Relaxed surfaces of YOF (R-3m)

Miller indices refer to the conventional cell with roughly a = 3.8 Å, c = 18.9 Å. A slab's termination, or an adsorbate's site, needn't be the most stable one. Unless it was free, the lattice is the bulk crystal's, which may come from another functional.

A (0001) slab (4 F, 4 O and 4 Y atoms), relaxed in r2SCAN+rVV10:
12
Lattice="3.7868 0 0 -1.8934 3.2795 0 0 0 26.4949" pbc="T T F"
F 0 0 7.645
Y 1.893 1.093 8.706
O 0 2.186 9.271
O 1.893 1.093 10.955
Y 0 2.186 11.517
F 0 0 12.562
F 0 2.186 13.933
Y 0 0 14.978
O 1.893 1.093 15.54
O 0 0 17.224
Y 1.893 1.093 17.789
F 0 2.186 18.85

A (0001) slab (6 F, 6 O and 6 Y atoms), relaxed in r2SCAN+rVV10 with the first 8 atoms held:
18
Lattice="3.7868 0 0 -1.8934 3.2795 0 0 0 32.7717" pbc="T T F"
F 0 0 12.568
F 0 2.186 13.927
Y 0 0 14.973
O 1.893 1.093 15.528
O 0 0 17.244
Y 1.893 1.093 17.799
F 0 2.186 18.845
F 1.893 1.093 20.204
F 0 0 7.647
Y 1.893 1.093 8.709
O 0 2.186 9.273
O 1.893 1.093 10.958
Y 0 2.186 11.52
Y 0 2.186 21.251
O 0 0 21.813
O 0 2.186 23.499
Y 0 0 24.063
F 1.893 1.093 25.124
